Relaxed crystal structures

KEuMo2O8 (P-1), relaxed in r2SCAN:
{"group": "P-1", "cell": {"a": 5.314, "b": 6.914, "c": 10.681, "alpha": 75.93, "beta": 76.64, "gamma": 67.45}, "sites": [["K", "2i", 0.1179, 0.194, 0.0555], ["Eu", "2i", 0.122, 0.6859, 0.563], ["Mo", "2i", 0.3642, 0.562, 0.2154], ["Mo", "2i", 0.386, 0.0698, 0.6713], ["O", "2i", 0.1165, 0.5626, 0.3701], ["O", "2i", 0.1689, 0.0883, 0.8179], ["O", "2i", 0.2078, 0.0139, 0.5657], ["O", "2i", 0.2498, 0.503, 0.0957], ["O", "2i", 0.3029, 0.1432, 0.3037], ["O", "2i", 0.3053, 0.6298, 0.753], ["O", "2i", 0.4116, 0.8041, 0.1542], ["O", "2i", 0.458, 0.3126, 0.5888]]}

NiSn(BO3)2 (R-3), relaxed in r2SCAN:
{"group": "R-3", "cell": {"a": 4.701, "c": 14.787}, "sites": [["Ni", "3a", 0, 0, 0], ["Sn", "3b", 0, 0, 0.5], ["B", "6c", 0, 0, 0.2499], ["O", "18f", -0.0008, 0.2921, 0.7506]]}

Li6V2O7 (P-1), relaxed in r2SCAN:
{"group": "P-1", "cell": {"a": 5.021, "b": 5.013, "c": 5.71, "alpha": 87.55, "beta": 71.29, "gamma": 78.87}, "sites": [["Li", "2i", 0.2507, 0.5766, 0.4339], ["Li", "2i", 0.2698, 0.1277, 0.1593], ["Li", "2i", 0.2984, 0.1478, 0.6976], ["V", "2i", 0.2518, 0.6451, 0.9264], ["O", "1a", 0, 0, 0], ["O", "2i", 0.0008, 0.4954, 0.2289], ["O", "2i", 0.4686, 0.7576, 0.6445], ["O", "2i", 0.4768, 0.7239, 0.1256]]}
